Relaxed structures from a DFT study of Ir on Al's site in GaAlAs2 (P-4m2)

They can include metastable forms and reference structures, such as a clean host or a free molecule. Learned potentials proposed many of the starting structures, and made any amorphous part.

A periodic cell (Al11As24Ga12Ir, charge -2, net moment 2 μB), relaxed in DD-RSH-CAM:
48
Lattice="-4.0142 -8.0284 -5.6691 4.0142 -8.0284 5.6691 -8.0284 4.0142 5.6691" pbc="T T T"
Al -2.001 -9.962 -2.792
Al -6.081 -6.026 -2.85
As -2.021 -12.022 -1.45
As -1.991 -7.896 -1.506
As -1.987 -4.151 -1.508
As -6.007 -8.02 -1.41
As -6.013 -4.029 -1.43
Ga -3.941 -4.007 -0.054
Ga -0.037 -16.019 0.02
Ga -0.037 -12.09 0.028
Ga -8.024 -8.007 0.012
Ga -3.938 -8.03 -0.031
Ga -0.057 -8.045 -0.033
Ga -0.059 -3.992 -0.023
Ga -7.988 -3.961 0.057
As -0.102 -14.06 1.449
As -0.008 -10.055 1.419
As -4.024 -10.038 1.44
As -4.014 -6.011 1.411
As 0.006 -6.022 1.401
As -3.947 -2.009 1.425
As 0.04 -1.983 1.424
As -8.018 -6.011 1.457
As -7.96 -2 1.51
Ir -10.07 -2.008 2.647
Al -2.001 -10.053 2.838
Al -1.998 -6.014 2.813
Al 1.989 -6.018 2.834
Al -5.95 -1.994 2.826
Al -1.957 -1.98 2.833
Al 1.966 -10.111 2.875
Al -6.021 -10.044 2.869
Al -6 -6.028 2.857
As -2.005 -8.02 4.221
As 1.989 -8.047 4.209
As -6.02 -4.004 4.247
As -2.013 -4.005 4.235
As -6.014 -12.041 4.291
As -6.023 -8.036 4.278
As -6.028 0.003 4.258
Ga -3.988 -8.079 5.715
Ga 0 -8.032 5.666
Ga -4.021 -4.03 5.685
Ga -0.004 -4.013 5.673
As -4.053 -6.036 7.119
As -0.075 -6.023 7.099
As -4.012 -2.003 7.105
Al -2.053 -6.011 8.534

A periodic cell (Al11As24Ga12Ir, charge -4), relaxed in DD-RSH-CAM:
48
Lattice="-4.0142 -8.0284 -5.6691 4.0142 -8.0284 5.6691 -8.0284 4.0142 5.6691" pbc="T T T"
Al -5.906 -6.039 -2.917
Al -2.009 -9.932 -2.739
As -2.025 -12.031 -1.46
As -5.942 -4.066 -1.451
As -5.978 -7.997 -1.394
As -1.987 -7.916 -1.437
As -1.957 -4.126 -1.449
Ga -0.047 -15.981 0.017
Ga -0.037 -12.173 0.036
Ga -3.913 -8.064 0.012
Ga -0.067 -8.082 0.008
Ga -8.024 -7.975 0.002
Ga -3.899 -3.972 -0.024
Ga -7.942 -3.942 0.026
Ga -0.062 -3.93 0.029
As 0.025 -10.122 1.42
As -4.002 -6.006 1.416
As 0.033 -6.008 1.378
As 0.158 -14.09 1.48
As -4.024 -10.084 1.482
As -8.039 -5.986 1.469
As -8.08 -1.999 1.467
As -3.993 -1.971 1.48
As 0.045 -1.92 1.473
Al -1.959 -10.085 2.834
Al -6.001 -6.026 2.849
Al -1.967 -6.003 2.794
Al 1.993 -6.017 2.83
Ir -9.975 -2.012 2.836
Al -6.07 -1.973 2.799
Al -1.967 -1.95 2.85
Al -6.024 -10.068 2.892
Al 1.968 -10.144 2.908
As -1.964 -8.017 4.179
As 1.979 -8.05 4.18
As -6.046 -3.993 4.239
As -2.013 -3.998 4.24
As -6.01 -12.075 4.292
As -6.019 -8.032 4.267
As -6.051 0.012 4.264
Ga -3.956 -8.101 5.687
Ga 0.015 -8.029 5.667
Ga -4.041 -4.043 5.681
Ga 0.007 -4.033 5.683
As -4.059 -6.056 7.119
As -0.008 -6.035 7.119
As -4.002 -1.997 7.09
Al -2.031 -6.02 8.511

A periodic cell (Al11As24Ga12Ir, charge -3, net moment 1 μB), relaxed in DD-RSH-CAM:
48
Lattice="-4.0142 -8.0284 -5.6691 4.0142 -8.0284 5.6691 -8.0284 4.0142 5.6691" pbc="T T T"
Al -5.963 -6.041 -2.883
Al -1.993 -9.903 -2.756
As -2.019 -12.006 -1.462
As -5.981 -8.007 -1.385
As -1.98 -7.854 -1.438
As -1.976 -4.185 -1.43
As -5.952 -4.058 -1.439
Ga -0.026 -16.005 0.003
Ga -4.002 -12.05 0.013
Ga -0.03 -12.131 0.018
Ga -0.057 -8.065 0.015
Ga -8.027 -7.991 0.006
Ga -3.915 -8.046 0.016
Ga -7.951 -3.96 0.013
Ga -3.919 -3.977 0
Ga -0.059 -3.958 0.03
As 0.04 -14.078 1.439
As 0.028 -10.101 1.424
As -4.005 -6.006 1.433
As 0.03 -6.014 1.413
As -8.021 -2.012 1.448
As -4.015 -10.069 1.474
As -8.024 -5.993 1.46
As -3.976 -1.972 1.479
As 0.05 -1.94 1.459
Ir -10.017 -2 2.736
Al -1.964 -10.076 2.842
Al -1.977 -6.003 2.816
Al 2 -6.021 2.849
Al -6.035 -1.982 2.813
Al 1.986 -10.176 2.9
Al -6.022 -10.061 2.875
Al -6.002 -6.02 2.859
Al -1.957 -1.958 2.854
As 2.001 -8.076 4.19
As -1.968 -8.018 4.201
As -2.007 -3.997 4.248
As -6.001 -12.067 4.277
As -6.016 -8.036 4.262
As -6.039 -3.996 4.252
As -6.049 0.008 4.267
Ga -3.964 -8.098 5.677
Ga 0.024 -8.033 5.671
Ga -4.032 -4.038 5.685
As -4.047 -6.06 7.11
As -0.018 -6.03 7.113
As -4.009 -2 7.099
Al -2.032 -6.026 8.514

A periodic cell (Al11As24Ga12Ir, net moment 2 μB), relaxed in DD-RSH-CAM:
48
Lattice="-4.0142 -8.0284 -5.6691 4.0142 -8.0284 5.6691 -8.0284 4.0142 5.6691" pbc="T T T"
Al -6.011 -6.022 -2.845
As -2.011 -12.001 -1.445
As -6.017 -8.018 -1.426
As -2.002 -7.91 -1.401
As -2.023 -4.133 -1.4
As -6.021 -4.018 -1.439
Ga -4.014 -12.039 -0.003
Ga -4.018 -8.017 0.019
Ga 0.008 -8.019 0.017
Ga -8.028 -4.009 -0.012
Ga -4.033 -4.014 0.018
Ga 0.001 -4.023 0.006
As 0.027 -14.041 1.444
As 0.001 -10.052 1.419
As -4.011 -10.043 1.432
As -8.029 -6.011 1.425
As -4.026 -6.013 1.443
As 0.007 -6.019 1.45
As -8.056 -2.012 1.438
As -4.009 -1.999 1.441
As -0.004 -1.987 1.417
Al -6.026 -10.036 2.828
Al -1.998 -10.037 2.835
Al -6.031 -6.016 2.847
Al -2.01 -6.014 2.84
Al 2.012 -6.021 2.846
Al -10.037 -5.945 2.82
Ir -10.036 -2.005 2.813
Al -6.036 -2.007 2.828
Al -2 -1.997 2.843
As -6.017 -12.044 4.228
As 2.012 -8.07 4.232
As -6.026 -8.033 4.233
As -1.999 -8.027 4.232
As -6.026 -4.007 4.243
As -2.011 -4.009 4.242
As -6.03 0.001 4.233
Ga -8.018 -12.03 5.657
Ga -8.03 -8.034 5.655
Ga -4.013 -8.045 5.655
Ga 0.005 -8.036 5.668
Ga -4.02 -4.018 5.674
Ga -4.021 0.007 5.663
As -4.015 -6.041 7.09
As 0.002 -6.024 7.087
As -4.022 -2.002 7.091
Al -6.02 -6.099 8.49
Al -2.006 -6.025 8.496

A periodic cell (Al11As24Ga12Ir, charge -1, net moment 1 μB), relaxed in DD-RSH-CAM:
48
Lattice="-4.0142 -8.0284 -5.6691 4.0142 -8.0284 5.6691 -8.0284 4.0142 5.6691" pbc="T T T"
Ga -4.025 -7.981 -5.619
Al -2.014 -9.962 -2.815
Al -6.14 -6.022 -2.816
As -1.994 -4.185 -1.561
As -2.008 -7.866 -1.49
As -2.019 -12.012 -1.448
As -6.016 -8.031 -1.418
As -6.055 -4.011 -1.404
Ga -3.97 -4.066 -0.069
Ga -0.033 -12.069 0.022
Ga -8.021 -8.006 0.02
Ga -3.965 -8.045 -0.025
Ga -0.047 -8.038 -0.034
Ga -8.024 -3.949 0.094
As -4.025 -10.047 1.44
As -0.016 -10.043 1.417
As -4.02 -6.035 1.418
As 0.007 -6.032 1.413
As -3.92 -2.044 1.38
As 0.026 -2.011 1.39
As -0.136 -14.006 1.511
As -8.018 -6.008 1.466
As -7.93 -1.939 1.548
Ir -10.063 -2.008 2.627
Al 1.983 -10.098 2.825
Al -2.008 -10.046 2.839
Al -2.001 -6.012 2.817
Al 1.996 -6.019 2.841
Al -5.895 -2.013 2.827
Al -1.956 -1.998 2.825
Al -6.022 -10.036 2.866
Al -6.003 -6.027 2.868
As 2.017 -8.055 4.24
As -2 -8.019 4.218
As -2.011 -4.007 4.235
As -6.003 -0.006 4.242
As -6.015 -12.029 4.297
As -6.022 -8.036 4.281
As -6.015 -4.007 4.253
Ga -8.058 -0.033 5.613
Ga -3.982 -8.051 5.7
Ga 0.001 -8.042 5.661
Ga -4.014 -4.01 5.684
Ga -0.005 -4.014 5.669
As -4.032 -6.02 7.108
As -0.084 -6.03 7.087
As -4.014 -1.995 7.111
Al -2.047 -6.006 8.54
